Relaxed surfaces of Y3Pd3Ga8 (Immm)

Miller indices refer to the conventional cell with roughly a = 4.2 Å, b = 9.9 Å, c = 12.3 Å. A slab's termination, or an adsorbate's site, needn't be the most stable one. Unless it was free, the lattice is the bulk crystal's, which may come from another functional.

A (001) slab (16 Ga, 6 Pd and 6 Y atoms), relaxed in RPBE:
28
Lattice="4.2756 0 0 0 9.9701 0 0 0 26.1422" pbc="T T F"
Y 0 0 7.814
Ga 0 3.707 7.954
Ga 0 6.263 7.954
Ga 2.138 2.189 8.139
Ga 2.138 7.781 8.139
Pd 2.138 0 9.863
Y 2.138 4.985 9.931
Pd 0 2.111 10.014
Pd 0 7.859 10.014
Ga 2.138 2.161 11.507
Ga 2.138 7.809 11.507
Ga 0 3.703 12.05
Ga 0 6.267 12.05
Y 0 0 12.243
Y 2.138 4.985 13.899
Ga 2.138 1.282 14.092
Ga 2.138 8.688 14.092
Ga 0 2.824 14.635
Ga 0 7.146 14.635
Pd 2.138 2.874 16.128
Pd 2.138 7.096 16.128
Y 0 0 16.211
Pd 0 4.985 16.28
Ga 0 2.796 18.003
Ga 0 7.174 18.003
Ga 2.138 1.278 18.188
Ga 2.138 8.692 18.188
Y 2.138 4.985 18.329

A (001) slab with H added as an adsorbate (32 Ga, 1 H, 12 Pd and 12 Y atoms), relaxed in RPBE with the first 38 atoms held:
57
Lattice="8.5512 0 0 0 9.9701 0 0 0 26.1422" pbc="T T F"
Y 0 0 6.564
Y 4.276 0 6.564
Ga 0 3.707 6.704
Ga 4.276 3.707 6.704
Ga 0 6.263 6.704
Ga 4.276 6.263 6.704
Ga 2.138 2.189 6.889
Ga 6.413 2.189 6.889
Ga 2.138 7.781 6.889
Ga 6.413 7.781 6.889
Pd 2.138 0 8.613
Pd 6.413 0 8.613
Y 2.138 4.985 8.681
Y 6.413 4.985 8.681
Pd 0 2.111 8.764
Pd 4.276 2.111 8.764
Pd 0 7.859 8.764
Pd 4.276 7.859 8.764
Ga 2.138 2.161 10.257
Ga 6.413 2.161 10.257
Ga 2.138 7.809 10.257
Ga 6.413 7.809 10.257
Ga 0 3.703 10.8
Ga 4.276 3.703 10.8
Ga 0 6.267 10.8
Ga 4.276 6.267 10.8
Y 0 0 10.993
Y 4.276 0 10.993
Y 2.138 4.985 12.649
Y 6.413 4.985 12.649
Ga 2.138 1.282 12.842
Ga 6.413 1.282 12.842
Ga 2.138 8.688 12.842
Ga 6.413 8.688 12.842
Ga 0 2.824 13.385
Ga 4.276 2.824 13.385
Ga 0 7.146 13.385
Ga 4.276 7.146 13.385
Y 4.276 0.03 14.921
Pd 2.133 2.889 14.875
Pd 6.418 2.889 14.875
Pd 0 4.973 14.947
Pd 2.113 7.102 14.92
Pd 6.438 7.102 14.92
Y 0 0.022 14.988
Pd 4.276 5.007 15.091
Ga 0 7.367 16.622
Ga 0 2.788 16.778
Ga 4.276 2.825 16.771
Ga 4.276 7.153 16.796
Ga 2.156 1.32 16.95
Ga 6.395 1.32 16.95
Ga 2.229 8.747 16.963
Ga 6.323 8.747 16.963
Y 2.062 4.989 17.085
Y 6.489 4.989 17.085
H 0 6.119 17.857

A (001) slab with H added as an adsorbate (32 Ga, 1 H, 12 Pd and 12 Y atoms), relaxed in RPBE with the first 38 atoms held:
57
Lattice="8.5512 0 0 0 9.9701 0 0 0 26.1422" pbc="T T F"
Y 0 0 6.564
Y 4.276 0 6.564
Ga 0 3.707 6.704
Ga 4.276 3.707 6.704
Ga 0 6.263 6.704
Ga 4.276 6.263 6.704
Ga 2.138 2.189 6.889
Ga 6.413 2.189 6.889
Ga 2.138 7.781 6.889
Ga 6.413 7.781 6.889
Pd 2.138 0 8.613
Pd 6.413 0 8.613
Y 2.138 4.985 8.681
Y 6.413 4.985 8.681
Pd 0 2.111 8.764
Pd 4.276 2.111 8.764
Pd 0 7.859 8.764
Pd 4.276 7.859 8.764
Ga 2.138 2.161 10.257
Ga 6.413 2.161 10.257
Ga 2.138 7.809 10.257
Ga 6.413 7.809 10.257
Ga 0 3.703 10.8
Ga 4.276 3.703 10.8
Ga 0 6.267 10.8
Ga 4.276 6.267 10.8
Y 0 0 10.993
Y 4.276 0 10.993
Y 2.138 4.985 12.649
Y 6.413 4.985 12.649
Ga 2.138 1.282 12.842
Ga 6.413 1.282 12.842
Ga 2.138 8.688 12.842
Ga 6.413 8.688 12.842
Ga 0 2.824 13.385
Ga 4.276 2.824 13.385
Ga 0 7.146 13.385
Ga 4.276 7.146 13.385
Pd 6.413 7.084 14.842
Pd 2.137 2.867 14.87
Pd 6.413 2.865 14.881
Pd 0.011 4.964 15.012
Pd 4.265 4.964 15.014
Pd 2.137 7.224 15.003
Y 0.03 9.955 14.98
Y 4.246 9.955 14.98
Ga 4.304 7.143 16.613
Ga 8.524 7.144 16.616
Ga 4.281 2.781 16.783
Ga 8.547 2.78 16.784
Ga 6.414 1.247 16.911
Ga 2.139 1.319 16.945
Ga 6.414 8.667 16.948
Y 2.137 4.943 17.066
Y 6.414 4.97 17.075
Ga 2.139 8.72 17.186
H 2.139 8.277 18.714
